Relaxed surfaces of PdV3 (P4/nmm)

Miller indices refer to the conventional cell with roughly a = 3.0 Å, c = 12.2 Å. A slab's termination, or an adsorbate's site, needn't be the most stable one. Unless it was free, the lattice is the bulk crystal's, which may come from another functional.

A (001) slab (4 Pd and 12 V atoms), relaxed in RPBE:
16
Lattice="4.2671 0 0 0 4.2671 0 0 0 25.0937" pbc="T T F"
Pd 2.134 1.067 7.267
Pd 0 3.2 7.267
V 0 1.067 8.84
V 2.134 3.2 8.84
V 2.134 1.067 10.283
V 0 3.2 10.283
V 0 1.067 11.758
V 2.134 3.2 11.758
V 2.134 1.067 13.335
V 0 3.2 13.335
V 0 1.067 14.811
V 2.134 3.2 14.811
V 2.134 1.067 16.254
V 0 3.2 16.254
Pd 0 1.067 17.827
Pd 2.134 3.2 17.827

A (001) slab with H added as an adsorbate (1 H, 8 Pd and 24 V atoms), relaxed in RPBE with the first 20 atoms held:
33
Lattice="4.2671 4.2671 0 -4.2671 4.2671 0 0 0 25.0937" pbc="T T F"
Pd 0 3.2 6.017
Pd -2.134 5.334 6.017
Pd 2.134 5.334 6.017
Pd 0 7.468 6.017
V 0 1.067 7.59
V -2.134 3.2 7.59
V 2.134 3.2 7.59
V 0 5.334 7.59
V 0 3.2 9.033
V -2.134 5.334 9.033
V 2.134 5.334 9.033
V 0 7.468 9.033
V 0 1.067 10.508
V -2.134 3.2 10.508
V 2.134 3.2 10.508
V 0 5.334 10.508
V 0 3.2 12.085
V -2.134 5.334 12.085
V 2.134 5.334 12.085
V 0 7.468 12.085
V -0.002 1.065 13.557
V -2.133 3.201 13.56
V 2.135 3.202 13.557
V -0.001 5.333 13.56
V 0.004 3.197 14.99
V -2.137 5.337 14.99
V 2.155 5.313 15.004
V -0.021 7.489 15.004
Pd -2.142 3.192 16.549
Pd 0.009 5.343 16.549
Pd 0.067 1.134 16.613
Pd 2.067 3.133 16.613
H 1.067 2.134 17.733

A (001) slab with H added as an adsorbate (1 H, 8 Pd and 24 V atoms), relaxed in RPBE with the first 20 atoms held:
33
Lattice="4.2671 4.2671 0 -4.2671 4.2671 0 0 0 25.0937" pbc="T T F"
Pd 0 3.2 6.017
Pd -2.134 5.334 6.017
Pd 2.134 5.334 6.017
Pd 0 7.468 6.017
V 0 1.067 7.59
V -2.134 3.2 7.59
V 2.134 3.2 7.59
V 0 5.334 7.59
V 0 3.2 9.033
V -2.134 5.334 9.033
V 2.134 5.334 9.033
V 0 7.468 9.033
V 0 1.067 10.508
V -2.134 3.2 10.508
V 2.134 3.2 10.508
V 0 5.334 10.508
V 0 3.2 12.085
V -2.134 5.334 12.085
V 2.134 5.334 12.085
V 0 7.468 12.085
V -0.002 1.068 13.556
V -2.132 3.199 13.556
V 2.128 3.199 13.554
V -0.002 5.329 13.554
V -0.002 3.198 15.01
V -2.146 5.322 14.996
V 2.13 5.331 14.997
V -0.012 7.455 14.992
Pd -0.009 1.079 16.586
Pd -2.121 3.192 16.586
Pd 2.129 3.19 16.568
Pd -0.01 5.329 16.568
H -0.216 2.984 17.021

A (001) slab with H added as an adsorbate (1 H, 8 Pd and 24 V atoms), relaxed in RPBE with the first 20 atoms held:
33
Lattice="4.2671 4.2671 0 -4.2671 4.2671 0 0 0 25.0937" pbc="T T F"
Pd 0 3.2 6.017
Pd -2.134 5.334 6.017
Pd 2.134 5.334 6.017
Pd 0 7.468 6.017
V 0 1.067 7.59
V -2.134 3.2 7.59
V 2.134 3.2 7.59
V 0 5.334 7.59
V 0 3.2 9.033
V -2.134 5.334 9.033
V 2.134 5.334 9.033
V 0 7.468 9.033
V 0 1.067 10.508
V -2.134 3.2 10.508
V 2.134 3.2 10.508
V 0 5.334 10.508
V 0 3.2 12.085
V -2.134 5.334 12.085
V 2.134 5.334 12.085
V 0 7.468 12.085
V 0 1.067 13.548
V -2.134 3.2 13.56
V 2.134 3.2 13.56
V 0 5.334 13.579
V 0 3.177 14.996
V -2.157 5.334 14.996
V 2.157 5.334 14.996
V 0 7.491 14.996
Pd 0 5.334 16.546
Pd 0 1.067 16.611
Pd -2.134 3.2 16.571
Pd 2.134 3.2 16.571
H 0 1.067 18.222
